Relaxed structures from a DFT study of interstitial O in amorphous In-Ga oxide (In:Ga = 1:5)

They can include metastable forms and reference structures, such as a clean host or a free molecule. Learned potentials proposed many of the starting structures, and made any amorphous part.

A periodic cell (Ga60In12O109, charge -1, net moment 1 μB), relaxed in HSE06:
181
Lattice="13.0556 0 0 0 13.0556 0 0 0 13.0556" pbc="T T T"
In 7.909 7.691 0.132
Ga 9.67 10.099 0.13
O 7.898 1.103 0.178
O 11.679 4.974 0.244
Ga 11.32 6.843 0.19
O 11.437 9.544 0.207
O 9.168 11.805 0.235
O 9.522 6.335 0.472
Ga 0.413 4.541 0.586
In 1.967 7.676 0.685
O 0.158 2.709 0.814
Ga 4.606 9.192 0.834
O 5.836 3.401 0.913
O 4.584 0.653 1.008
O 2.065 5.495 0.967
Ga 4.206 2.443 1.087
Ga 5.531 5.193 1.124
O 3.881 10.879 1.216
O 9.22 3.693 1.403
O 7.096 6.053 1.378
O 8.616 9.182 1.377
O 6.535 12.058 1.42
O 10.19 0.681 1.792
Ga 1.508 11.009 1.752
O 12.639 11.209 1.77
Ga 8.689 5.376 1.861
O 3.649 8.072 1.924
Ga 12.24 9.333 1.949
O 11.478 7.561 1.982
O 1.1 9.152 2.056
Ga 4.818 12.209 2.093
In 8.463 12.264 2.223
O 3.091 3.101 2.342
O 0.073 0.64 2.366
Ga 11.601 12.616 2.531
O 4.524 5.586 2.608
Ga 0.135 2.479 2.702
O 0.487 4.408 2.726
Ga 2.71 4.917 2.653
O 6.203 8.377 2.651
In 9.447 2.293 2.922
O 10.249 11.339 2.977
Ga 7.8 9.129 3.058
Ga 4.792 7.355 3.177
O 2.083 11.871 3.251
O 9.313 5.918 3.5
O 8.147 0.815 3.613
O 11.47 2.727 3.616
Ga 10.587 7.31 3.551
O 7.66 10.859 3.635
O 1.471 6.803 3.732
O 7.638 3.747 3.807
O 12.1 9.29 3.902
O 4.765 11.871 3.89
Ga 0.919 0.121 4.024
O 9.391 8.665 3.993
O 1.366 1.96 4.134
Ga 0.288 5.552 4.185
O 4.787 2.091 4.332
Ga 3.07 2.673 4.418
In 1.078 8.68 4.427
Ga 10.482 10.158 4.354
O 2.81 4.551 4.52
O 12.171 12.716 4.461
Ga 6.216 11.045 4.738
Ga 6.165 3.12 4.801
O 11.741 6.473 4.761
Ga 8.568 4.914 4.884
O 4.175 7.216 4.917
Ga 3.206 11.506 4.917
O 2.815 9.664 5.072
Ga 11.656 3.393 5.303
O 5.935 9.382 5.258
Ga 7.981 0.519 5.385
O 9.847 3.755 5.538
O 0.116 4.362 5.642
O 5.521 4.665 5.641
O 1.903 12.663 5.601
Ga 3.845 5.566 5.745
Ga 4.352 8.829 5.86
O 10.411 11.032 5.959
O 6.891 12.252 5.967
Ga 11.221 12.697 6.013
O 9.69 0.729 6.083
O 7.385 2.183 6.071
O 8.018 5.69 6.413
O 0.325 8.228 6.445
O 2.696 2.668 6.539
Ga 11.797 7.325 6.464
O 10.309 8.447 6.628
O 4.237 11.53 6.571
Ga 9.583 2.452 6.859
O 11.481 2.467 6.885
Ga 1.407 3.926 6.947
O 2.381 5.466 7.054
O 12.641 0.001 7.222
Ga 6.35 5.351 7.235
Ga 1.305 12.359 7.283
O 5.088 1.206 7.402
Ga 5.688 12.528 7.389
O 4.711 6.36 7.453
O 7.295 8.107 7.556
Ga 10.419 10.067 7.618
O 4.445 8.964 7.704
O 11.158 6.243 7.783
In 9.089 7.01 7.779
Ga 3.413 1.691 7.92
Ga 6.858 2.051 7.899
O 1.897 10.75 7.869
O 6.043 3.7 8.138
Ga 12.512 1.667 8.157
O 12.119 10.458 8.225
In 0.685 9.117 8.341
Ga 3.719 10.586 8.281
O 7.27 0.314 8.405
O 8.747 2.62 8.447
O 1.987 0.572 8.507
O 0.626 3.121 8.471
Ga 3.157 6.304 8.549
O 9.941 11.771 8.525
Ga 5.756 7.936 8.664
O 6.844 6.264 8.852
O 5.156 11.629 8.913
O 2.225 7.815 8.985
O 9.734 8.928 9.167
O 11.438 0.905 9.393
O 9.314 5.751 9.467
Ga 11.638 11.907 9.459
Ga 8.601 12.651 9.456
O 3.939 2.346 9.608
Ga 4.978 3.9 9.617
Ga 11.181 5.708 9.615
O 3.498 4.966 9.803
O 0.044 5.719 9.758
O 6.509 9.156 9.979
O 11.392 3.883 10.106
O 4.591 7.439 10.141
In 10.011 2.371 10.19
Ga 0.211 3.83 10.248
O 12.945 8.653 10.242
Ga 8.31 9.489 10.218
O 3.373 10.184 10.161
Ga 1.35 0.429 10.321
O 0.255 12.052 10.35
Ga 7.803 5.314 10.399
Ga 5.979 10.933 10.371
O 7.814 11.264 10.353
Ga 3.048 8.411 10.641
Ga 11.078 8.869 10.629
O 6.356 4.108 10.796
O 9.131 0.646 10.871
O 11.087 10.73 10.912
O 0.471 1.93 10.988
Ga 0.321 7.006 11.066
O 11.172 7.048 11.203
O 2.894 0.141 11.264
Ga 4.032 1.558 11.294
O 7.28 6.67 11.503
O 2.165 6.974 11.526
O 5.809 1.287 11.615
O 8.797 3.931 11.584
Ga 5.536 7.161 11.668
O 0.982 4.417 11.829
O 9.114 8.979 11.793
In 2.959 4.967 11.903
O 5.391 11.624 11.939
In 3.299 11.23 12.046
In 7.095 2.824 12.342
In 12.555 11.249 12.347
O 10.715 2.291 12.363
O 3.556 2.935 12.434
Ga 12.498 1.664 12.542
O 3.241 9.04 12.505
O 11.692 0.03 12.671
O 4.673 5.877 12.688
Ga 9.741 0.482 12.774
O 5.952 8.54 12.844
Ga 6.28 0.008 12.927
Ga 10.184 3.991 12.872
O 0.07 7.236 12.933
O 1.462 11.301 12.989

A periodic cell (Ga60In12O109, charge -2), relaxed in r2SCAN:
181
Lattice="13.0556 0 0 0 13.0556 0 0 0 13.0556" pbc="T T T"
In 7.968 7.674 0.018
O 7.91 1.12 0.221
Ga 11.328 6.821 0.17
O 11.399 9.537 0.155
O 9.15 11.819 0.198
O 11.694 4.955 0.252
O 9.52 6.253 0.408
Ga 0.43 4.528 0.587
In 1.984 7.688 0.659
O 0.172 2.693 0.819
O 5.85 3.464 0.92
O 2.076 5.488 0.956
Ga 4.684 9.187 0.959
O 4.615 0.68 1.053
Ga 4.23 2.479 1.1
Ga 5.539 5.274 1.088
O 3.891 10.882 1.247
O 8.615 9.198 1.275
O 9.171 3.689 1.372
O 7.092 6.148 1.445
O 6.538 12.041 1.44
O 10.191 0.682 1.808
Ga 1.498 10.99 1.775
O 12.617 11.201 1.754
Ga 8.668 5.379 1.86
O 11.437 7.55 1.944
Ga 12.182 9.328 1.92
O 3.58 8.1 1.97
O 1.057 9.139 2.082
Ga 4.827 12.216 2.131
In 8.475 12.263 2.217
O 0.072 0.63 2.39
O 3.097 3.119 2.352
O 4.532 5.614 2.6
O 6.056 8.561 2.61
Ga 11.598 12.607 2.557
Ga 0.119 2.472 2.718
O 0.48 4.389 2.722
Ga 2.714 4.949 2.659
In 9.41 2.308 2.927
Ga 7.771 9.15 2.938
O 10.243 11.335 2.995
Ga 4.752 7.383 3.188
O 2.068 11.836 3.287
O 9.331 5.913 3.488
Ga 10.594 7.331 3.549
O 8.1 0.812 3.608
O 11.442 2.739 3.649
O 7.666 10.845 3.628
O 1.489 6.762 3.698
O 7.667 3.747 3.813
O 9.321 8.648 3.928
O 12.022 9.226 3.882
O 4.778 11.838 3.925
Ga 0.928 0.112 4.059
O 1.373 1.953 4.146
Ga 0.29 5.528 4.185
O 4.8 2.057 4.308
Ga 3.084 2.666 4.405
In 1.089 8.663 4.387
Ga 10.417 10.126 4.37
O 2.809 4.541 4.523
O 12.186 12.686 4.486
O 11.742 6.443 4.743
Ga 6.18 3.09 4.785
Ga 6.233 10.979 4.763
Ga 8.539 4.979 4.894
O 4.157 7.21 4.915
Ga 3.222 11.475 4.959
O 2.837 9.631 5.093
Ga 11.612 3.439 5.335
O 5.977 9.305 5.281
Ga 7.981 0.486 5.383
O 9.811 3.841 5.604
O 0.118 4.348 5.647
O 5.538 4.643 5.589
O 1.939 12.667 5.635
Ga 3.836 5.551 5.747
Ga 4.38 8.796 5.906
O 10.374 11.048 5.951
O 6.921 12.2 5.98
Ga 11.215 12.697 6.035
O 9.696 0.755 6.055
O 7.391 2.162 6.073
O 7.932 5.864 6.365
Ga 11.805 7.32 6.439
O 0.337 8.225 6.411
O 2.724 2.671 6.543
O 10.339 8.478 6.517
O 4.29 11.452 6.589
Ga 9.535 2.469 6.862
O 11.437 2.511 6.922
Ga 1.422 3.926 6.956
O 2.342 5.49 7.053
O 12.656 0.055 7.211
Ga 6.309 5.319 7.224
Ga 1.295 12.338 7.31
O 5.09 1.134 7.387
O 4.678 6.32 7.363
Ga 5.73 12.46 7.429
Ga 10.483 10.069 7.601
O 11.125 6.253 7.751
In 9.063 7.111 7.758
O 4.545 8.922 7.755
O 1.937 10.725 7.84
Ga 3.428 1.66 7.913
Ga 6.829 2.013 7.902
O 5.973 3.644 8.08
Ga 12.493 1.696 8.169
O 7.623 8.573 8.2
O 12.199 10.542 8.155
In 0.684 9.119 8.339
Ga 3.749 10.541 8.314
O 7.286 0.285 8.405
O 2.01 0.549 8.52
O 8.696 2.639 8.455
O 0.633 3.123 8.474
Ga 3.192 6.322 8.545
O 10.008 11.821 8.471
Ga 5.898 7.958 8.758
O 6.717 6.158 8.863
O 2.216 7.822 8.952
O 5.185 11.578 8.966
O 9.99 8.942 9.125
O 11.437 0.928 9.421
Ga 8.633 12.599 9.438
O 9.274 5.806 9.45
Ga 11.661 11.936 9.46
O 3.95 2.303 9.608
Ga 4.956 3.889 9.593
Ga 11.146 5.724 9.589
O 0.024 5.742 9.727
O 3.443 4.915 9.762
Ga 8.249 9.296 9.893
O 11.375 3.895 10.085
O 4.528 7.36 10.085
In 9.971 2.379 10.195
Ga 0.204 3.859 10.234
O 3.304 10.183 10.169
O 7.854 11.115 10.159
Ga 1.381 0.441 10.334
Ga 7.727 5.304 10.317
O 12.964 8.704 10.282
O 6.35 9.065 10.328
O 0.284 12.062 10.35
Ga 6.034 10.897 10.441
Ga 3.034 8.404 10.626
Ga 11.08 8.9 10.671
O 6.339 4.044 10.767
O 9.102 0.615 10.871
O 11.087 10.793 10.922
O 0.487 1.947 10.985
Ga 0.296 7.018 11.06
O 11.197 7.035 11.212
O 2.907 0.13 11.309
Ga 4.046 1.552 11.309
O 8.796 3.925 11.537
O 7.219 6.607 11.493
O 2.145 6.983 11.508
O 5.823 1.287 11.64
Ga 5.519 7.295 11.632
O 9.114 8.956 11.622
O 0.979 4.436 11.818
In 2.975 4.982 11.884
O 5.431 11.646 11.972
In 3.337 11.196 12.078
In 12.573 11.258 12.348
O 10.703 2.307 12.362
In 7.105 2.841 12.351
O 3.567 2.943 12.44
Ga 12.495 1.682 12.527
O 3.331 9.009 12.514
O 11.697 0.045 12.677
O 4.665 5.948 12.665
Ga 9.747 0.496 12.772
Ga 10.161 4.032 12.852
O 0.075 7.25 12.943
O 5.989 8.512 12.939
Ga 6.291 0.026 12.964
Ga 9.63 10.118 13.011
O 1.479 11.258 13.008

A periodic cell (Ga60In12O109, charge -2), relaxed in HSE06:
181
Lattice="13.0556 0 0 0 13.0556 0 0 0 13.0556" pbc="T T T"
In 7.96 7.675 0.018
O 7.91 1.122 0.184
O 11.687 4.957 0.24
Ga 11.326 6.822 0.172
O 11.401 9.551 0.169
O 9.16 11.812 0.211
O 9.521 6.278 0.424
Ga 0.423 4.528 0.583
In 1.974 7.688 0.662
O 0.159 2.699 0.822
O 5.848 3.453 0.9
Ga 4.66 9.178 0.93
O 4.611 0.676 1.049
O 2.06 5.493 0.965
Ga 4.23 2.472 1.083
Ga 5.543 5.258 1.083
O 3.919 10.881 1.224
O 8.607 9.188 1.274
O 9.197 3.7 1.392
O 7.099 6.122 1.42
O 6.549 12.074 1.439
O 10.188 0.679 1.805
Ga 1.476 10.995 1.773
O 12.611 11.206 1.76
Ga 8.679 5.387 1.86
Ga 12.192 9.326 1.922
O 11.44 7.555 1.951
O 3.585 8.09 1.958
O 1.058 9.144 2.065
Ga 4.835 12.211 2.12
In 8.48 12.261 2.22
O 3.111 3.116 2.342
O 0.064 0.638 2.392
Ga 2.728 4.933 2.644
O 4.532 5.614 2.583
O 6.083 8.52 2.62
Ga 11.595 12.613 2.56
Ga 0.115 2.477 2.721
O 0.473 4.391 2.728
In 9.423 2.3 2.915
Ga 7.777 9.144 2.943
O 10.242 11.35 3.013
Ga 4.758 7.378 3.18
O 2.066 11.837 3.274
O 9.318 5.92 3.497
Ga 10.59 7.324 3.547
O 8.129 0.812 3.609
O 11.434 2.742 3.65
O 7.655 10.843 3.611
O 1.47 6.785 3.731
O 7.672 3.744 3.833
O 9.344 8.66 3.922
O 12.048 9.246 3.883
O 4.77 11.831 3.911
Ga 0.931 0.112 4.05
O 1.384 1.948 4.131
Ga 0.29 5.532 4.187
O 4.798 2.072 4.321
Ga 3.084 2.671 4.401
In 1.074 8.668 4.415
Ga 10.439 10.131 4.37
O 2.814 4.546 4.509
O 12.188 12.703 4.483
O 11.74 6.455 4.747
Ga 6.181 3.097 4.793
Ga 6.23 10.987 4.751
Ga 8.543 4.974 4.906
O 4.167 7.21 4.909
Ga 3.22 11.468 4.953
O 2.826 9.628 5.098
Ga 11.611 3.437 5.333
O 5.965 9.323 5.279
Ga 7.983 0.491 5.381
O 9.818 3.845 5.625
O 0.113 4.347 5.644
O 5.535 4.643 5.597
O 1.931 12.647 5.625
Ga 3.836 5.555 5.741
Ga 4.381 8.794 5.901
O 10.407 11.041 5.955
O 6.907 12.214 5.964
Ga 11.224 12.699 6.031
O 9.695 0.743 6.062
O 7.389 2.157 6.072
O 7.934 5.86 6.375
Ga 11.793 7.324 6.446
O 0.318 8.234 6.432
O 2.712 2.671 6.547
O 10.33 8.477 6.536
O 4.282 11.455 6.587
Ga 9.548 2.457 6.863
O 11.446 2.487 6.902
Ga 1.413 3.927 6.957
O 2.343 5.481 7.052
O 12.664 0.047 7.209
Ga 6.304 5.324 7.226
Ga 1.306 12.339 7.308
O 5.086 1.133 7.406
O 4.67 6.313 7.357
Ga 5.722 12.461 7.42
Ga 10.492 10.07 7.61
O 11.118 6.266 7.765
In 9.061 7.111 7.761
O 4.551 8.916 7.752
Ga 3.425 1.668 7.915
Ga 6.836 2.008 7.896
O 1.939 10.73 7.854
O 5.992 3.642 8.085
Ga 12.497 1.689 8.16
O 7.632 8.556 8.219
O 12.203 10.534 8.173
In 0.692 9.123 8.343
Ga 3.753 10.532 8.314
O 7.287 0.281 8.397
O 2.005 0.558 8.518
O 8.713 2.615 8.454
O 0.618 3.127 8.474
Ga 3.191 6.322 8.536
O 10.015 11.814 8.481
Ga 5.904 7.967 8.776
O 6.695 6.157 8.871
O 2.222 7.822 8.954
O 5.19 11.566 8.952
O 9.988 8.954 9.135
O 11.445 0.928 9.412
O 9.265 5.807 9.449
Ga 8.634 12.598 9.429
Ga 11.665 11.929 9.466
O 3.946 2.321 9.604
Ga 4.968 3.896 9.588
Ga 11.135 5.727 9.597
O 0.008 5.734 9.748
O 3.467 4.933 9.767
Ga 8.252 9.305 9.902
O 11.363 3.895 10.086
O 4.534 7.377 10.1
In 9.982 2.368 10.194
Ga 0.187 3.855 10.239
O 3.307 10.182 10.175
O 7.852 11.122 10.153
Ga 1.375 0.445 10.333
Ga 7.721 5.311 10.316
O 12.965 8.688 10.268
O 6.357 9.08 10.325
Ga 6.035 10.905 10.434
O 0.278 12.073 10.361
Ga 3.034 8.403 10.629
Ga 11.087 8.902 10.663
O 6.35 4.042 10.761
O 9.122 0.607 10.858
O 11.109 10.784 10.93
O 0.479 1.945 10.99
Ga 0.293 7.019 11.062
O 11.192 7.048 11.215
O 2.903 0.137 11.3
Ga 4.037 1.56 11.3
O 7.218 6.607 11.498
O 2.142 6.982 11.511
O 5.809 1.298 11.642
O 8.795 3.918 11.552
Ga 5.513 7.263 11.642
O 9.104 8.963 11.63
O 0.982 4.425 11.818
In 2.966 4.981 11.875
O 5.423 11.659 11.958
In 3.331 11.202 12.074
In 7.102 2.838 12.336
O 10.705 2.299 12.358
O 3.56 2.945 12.434
In 12.57 11.267 12.358
Ga 12.493 1.68 12.532
O 3.304 9.013 12.515
O 11.697 0.046 12.68
O 4.661 5.917 12.659
Ga 9.743 0.485 12.763
Ga 10.162 4.014 12.856
O 0.073 7.244 12.941
O 5.972 8.489 12.939
Ga 6.283 0.034 12.957
Ga 9.63 10.108 13.022
O 1.477 11.272 13.01
